Relaxed structures from a DFT study of the etch step (*O)3Si(OH) + HF(g) + NH3(g) → (*O)2SiF(OH) + *OH + NH3(g) (HF breaking the Si-O back bond, with NH3 as the proton's relay) on α-cristobalite SiO2(101) with 4.9 single silanols per nm²

They can include metastable forms and reference structures, such as a clean host or a free molecule. Learned potentials proposed many of the starting structures, and made any amorphous part.

A slab (FH17O64Si32), relaxed in r2SCAN+rVV10 with the first 40 atoms held:
114
Lattice="12.8567 0 0 -2.0524 12.6918 0 0 0 25" pbc="T T F"
H 7.08 2.814 6
H 3.353 5.987 6
H -0.375 9.16 6
H 8.755 12.333 6
H 1.73 0.184 6.474
H 10.859 3.357 6.474
H 7.132 6.53 6.474
H 3.405 9.703 6.474
O 5.86 1.102 7.332
O 2.133 4.275 7.332
O 11.262 7.448 7.332
O 7.535 10.621 7.332
Si 6.589 2.542 7.355
Si 2.862 5.715 7.355
Si -0.866 8.888 7.355
Si 8.264 12.061 7.355
Si 2.254 0.295 7.843
O 9.267 0.518 7.774
Si 11.383 3.467 7.843
O 5.539 3.691 7.774
Si 7.656 6.64 7.843
O 1.812 6.864 7.774
Si 3.929 9.813 7.843
O 10.941 10.037 7.774
O 0 2.816 7.898
O 9.129 5.989 7.898
O 5.402 9.162 7.898
O 1.675 12.335 7.898
Si 5.232 0.017 8.345
O 2.383 1.84 8.29
Si 1.505 3.19 8.345
O 11.512 5.013 8.29
Si 10.634 6.363 8.345
O 7.785 8.186 8.29
Si 6.907 9.536 8.345
O 4.058 11.358 8.29
O 7.806 2.577 8.414
O 4.078 5.75 8.414
O 0.351 8.923 8.414
O 9.481 12.096 8.414
Si 5.379 4.895 8.848
Si 10.779 11.238 8.848
Si 9.105 1.716 8.85
O 10.406 2.671 8.864
O 6.679 5.849 8.862
Si 1.649 8.066 8.853
O 2.952 9.021 8.862
O -0.772 12.19 8.862
O 5.266 0.625 9.845
O 1.534 3.852 9.813
O 10.628 7.022 9.818
O 6.974 10.15 9.826
O 8.908 1.104 10.344
O 5.205 4.312 10.344
O 10.567 10.674 10.342
O 1.445 7.507 10.354
H 5.401 11.998 10.881
O 0.03 2.24 11.222
Si 0.837 3.642 11.247
Si 4.596 0.501 11.311
O 9.057 5.544 11.306
Si 9.949 6.894 11.276
O 5.419 8.61 11.339
Si 6.249 10 11.261
O 5.196 11.221 11.415
O 1.79 11.77 11.413
O 3.543 1.712 11.541
O -0.168 4.865 11.553
O 9.007 8.162 11.586
Si 9.417 1.486 11.847
Si 5.669 4.558 11.874
Si 1.918 7.712 11.89
Si 11.068 10.933 11.859
O 9.585 3.083 11.982
O 3.39 7.088 12.107
O -0.326 10.281 12.058
O 10.852 0.825 12.155
O 7.126 3.915 12.166
O 5.785 6.128 12.22
O -1.648 12.51 12.179
Si 8.674 4.369 12.347
O 2.03 9.273 12.295
O 5.741 0.686 12.421
Si 12.414 1.179 12.357
O 1.983 3.649 12.391
O 11.131 6.84 12.378
Si 4.93 7.484 12.394
O 7.384 10.046 12.408
Si 1.203 10.656 12.423
Si 3.325 2.81 12.721
Si -0.42 5.958 12.726
O 4.604 3.798 12.826
O 0.865 6.939 12.845
Si 8.744 9.24 12.779
O 8.338 0.914 12.89
O 10.008 10.246 12.86
Si 6.889 0.661 13.541
O -0.186 1.833 13.827
O 8.87 4.817 13.888
O 5.219 7.988 13.915
O 1.36 11.3 13.908
O -0.779 5.207 14.123
H 0.712 1.756 14.174
O 3.011 2.11 14.153
H 9.761 5.03 14.193
O 8.603 8.536 14.225
H 4.932 8.871 14.165
H -0.397 4.337 14.282
F 4.833 11.957 14.273
H 7.763 8.115 14.428
H 6.673 2.665 14.51
H 3.716 1.619 14.586
O 6.534 1.733 14.7
H 1.121 10.763 14.665

A slab (FH17O64Si32), relaxed in r2SCAN+rVV10 with the first 40 atoms held:
114
Lattice="12.8567 0 0 -2.0524 12.6918 0 0 0 25" pbc="T T F"
H 7.08 2.814 6
H 3.353 5.987 6
H -0.375 9.16 6
H 8.755 12.333 6
H 1.73 0.184 6.474
H 10.859 3.357 6.474
H 7.132 6.53 6.474
H 3.405 9.703 6.474
O 5.86 1.102 7.332
O 2.133 4.275 7.332
O 11.262 7.448 7.332
O 7.535 10.621 7.332
Si 6.589 2.542 7.355
Si 2.862 5.715 7.355
Si -0.866 8.888 7.355
Si 8.264 12.061 7.355
Si 2.254 0.294 7.843
O 9.266 0.518 7.774
Si 11.383 3.467 7.843
O 5.539 3.691 7.774
Si 7.656 6.64 7.843
O 1.812 6.864 7.774
Si 3.929 9.813 7.843
O 10.942 10.037 7.774
O 0 2.816 7.898
O 9.129 5.989 7.898
O 5.402 9.162 7.898
O 1.675 12.335 7.898
Si 5.232 0.017 8.345
O 2.383 1.84 8.29
Si 1.505 3.19 8.345
O 11.512 5.013 8.29
Si 10.634 6.363 8.345
O 7.785 8.186 8.29
Si 6.907 9.536 8.345
O 4.058 11.358 8.29
O 7.806 2.577 8.414
O 4.078 5.75 8.414
O 0.351 8.923 8.414
O 9.48 12.096 8.414
Si 10.777 11.239 8.85
Si 9.106 1.717 8.853
O 10.407 2.676 8.861
Si 5.378 4.891 8.854
O 6.681 5.843 8.864
Si 1.65 8.067 8.854
O 2.955 9.017 8.865
O -0.772 12.189 8.865
O 5.267 0.647 9.828
O 1.537 3.838 9.82
O 10.668 7.014 9.819
O 6.891 10.172 9.828
O 10.56 10.674 10.346
O 8.936 1.143 10.352
O 5.192 4.311 10.357
O 1.44 7.519 10.36
O 0.092 2.17 11.239
O 9.116 5.446 11.233
O 5.678 8.31 11.248
Si 4.607 0.429 11.274
Si 0.87 3.588 11.26
Si 9.986 6.812 11.26
Si 6.256 9.833 11.27
O 1.832 11.676 11.33
O 3.49 1.581 11.522
O -0.154 4.787 11.594
O 9.02 8.053 11.593
O 5.057 10.877 11.578
Si 9.433 1.443 11.862
Si 5.676 4.443 11.895
Si 1.942 7.684 11.891
Si 11.068 10.885 11.867
O -0.314 10.246 12.036
O 9.629 3.031 12.108
O 7.166 3.851 12.12
O 3.426 7.08 12.053
O 10.872 0.776 12.155
O -1.648 12.448 12.248
Si 8.701 4.33 12.333
O 5.722 0.62 12.413
Si 12.427 1.133 12.379
O 2.045 3.616 12.381
O 5.738 5.967 12.394
O 11.15 6.771 12.387
Si 4.975 7.389 12.385
O 2.033 9.235 12.352
O 7.425 9.989 12.382
Si 1.214 10.624 12.388
H 4.663 10.771 12.452
Si 3.317 2.672 12.706
Si -0.388 5.904 12.743
O 4.666 3.572 12.829
O 0.9 6.88 12.838
Si 8.75 9.149 12.756
O 8.347 0.836 12.877
O 10.03 10.139 12.857
Si 6.889 0.654 13.516
O -0.184 1.814 13.841
O 8.904 4.943 13.826
O 5.064 8.126 13.826
O 1.37 11.362 13.839
O 2.952 1.935 14.112
H 0.724 1.762 14.17
H 9.804 4.9 14.176
O -0.745 5.182 14.159
H 5.942 8.293 14.191
O 8.409 8.421 14.169
F 4.833 11.939 14.245
H 3.339 1.068 14.279
H -0.365 4.313 14.325
H 6.143 2.569 14.37
H 8.815 7.57 14.357
H 1.427 10.81 14.622
O 6.552 1.746 14.653

A slab (FH17O64Si32), relaxed in r2SCAN+rVV10 with the first 40 atoms held:
114
Lattice="12.8567 0 0 -2.0524 12.6918 0 0 0 25" pbc="T T F"
H 7.08 2.814 6
H 3.353 5.987 6
H -0.375 9.16 6
H 8.755 12.333 6
H 1.73 0.184 6.474
H 10.859 3.357 6.474
H 7.132 6.53 6.474
H 3.405 9.703 6.474
O 5.86 1.102 7.332
O 2.133 4.275 7.332
O 11.262 7.448 7.332
O 7.535 10.621 7.332
Si 6.589 2.542 7.355
Si 2.862 5.715 7.355
Si -0.866 8.888 7.355
Si 8.264 12.061 7.355
Si 2.254 0.295 7.843
O 9.267 0.518 7.774
Si 11.383 3.467 7.843
O 5.539 3.691 7.774
Si 7.656 6.64 7.843
O 1.812 6.864 7.774
Si 3.929 9.813 7.843
O 10.941 10.037 7.774
O 0 2.816 7.898
O 9.129 5.989 7.898
O 5.402 9.162 7.898
O 1.675 12.335 7.898
Si 5.232 0.017 8.345
O 2.383 1.84 8.29
Si 1.505 3.19 8.345
O 11.512 5.013 8.29
Si 10.634 6.363 8.345
O 7.785 8.186 8.29
Si 6.907 9.536 8.345
O 4.058 11.358 8.29
O 7.806 2.577 8.414
O 4.078 5.75 8.414
O 0.351 8.923 8.414
O 9.481 12.096 8.414
O 10.409 2.67 8.847
Si 9.108 1.717 8.853
Si 5.375 4.891 8.856
O 6.677 5.846 8.86
Si 1.646 8.06 8.851
O 2.953 9.015 8.869
Si 10.771 11.24 8.852
O -0.771 12.182 8.864
O 1.586 3.882 9.794
O 10.714 7.047 9.8
O 6.889 10.157 9.841
O 5.265 0.554 9.88
O 1.422 7.455 10.334
O 8.973 1.156 10.363
O 5.179 4.32 10.358
O 10.475 10.726 10.353
O 0.236 2.156 11.184
Si 0.957 3.6 11.242
O 8.98 5.668 11.187
Si 10.005 6.906 11.231
O 5.574 8.352 11.233
O 1.649 11.585 11.224
Si 4.562 0.264 11.305
Si 6.253 9.825 11.278
O 9.153 8.228 11.549
O 3.603 1.516 11.641
O -0.119 4.747 11.587
O 9.783 3.284 11.736
O 5.131 10.916 11.685
Si 9.554 1.68 11.791
Si 5.713 4.447 11.885
Si 1.879 7.644 11.873
Si 10.989 10.924 11.873
O 7.223 3.914 12.023
O -0.463 10.151 11.99
O 10.951 0.935 12.126
O 3.378 7.076 12.072
Si 8.74 4.431 12.205
O 2.147 3.63 12.34
O 1.911 9.197 12.281
Si 1.05 10.56 12.343
O -1.616 12.472 12.252
Si 12.521 1.192 12.356
O 5.731 5.989 12.373
O 11.139 6.726 12.371
Si 4.927 7.376 12.358
O 7.374 9.934 12.431
O 5.634 0.109 12.538
Si 3.395 2.681 12.745
Si -0.408 5.848 12.733
O 4.733 3.58 12.839
O 0.873 6.829 12.843
Si 8.762 9.191 12.781
O 9.928 10.298 12.922
O 8.486 1.467 12.965
Si 4.509 11.571 13.014
H 8.549 0.731 13.577
O 9.005 4.91 13.736
O -0.078 1.911 13.798
O 5.04 8.122 13.818
O 1.08 11.261 13.811
O 3.657 10.554 13.939
H 9.921 4.865 14.045
H 4.028 9.657 14.05
F 5.672 12.011 14.008
H 0.835 1.874 14.126
O -0.785 5.101 14.131
O 8.45 8.365 14.144
O 2.954 2.001 14.162
H 5.922 8.165 14.209
H 3.244 1.094 14.315
H -0.441 4.208 14.256
H 8.934 7.554 14.327
H 1.905 11.042 14.272
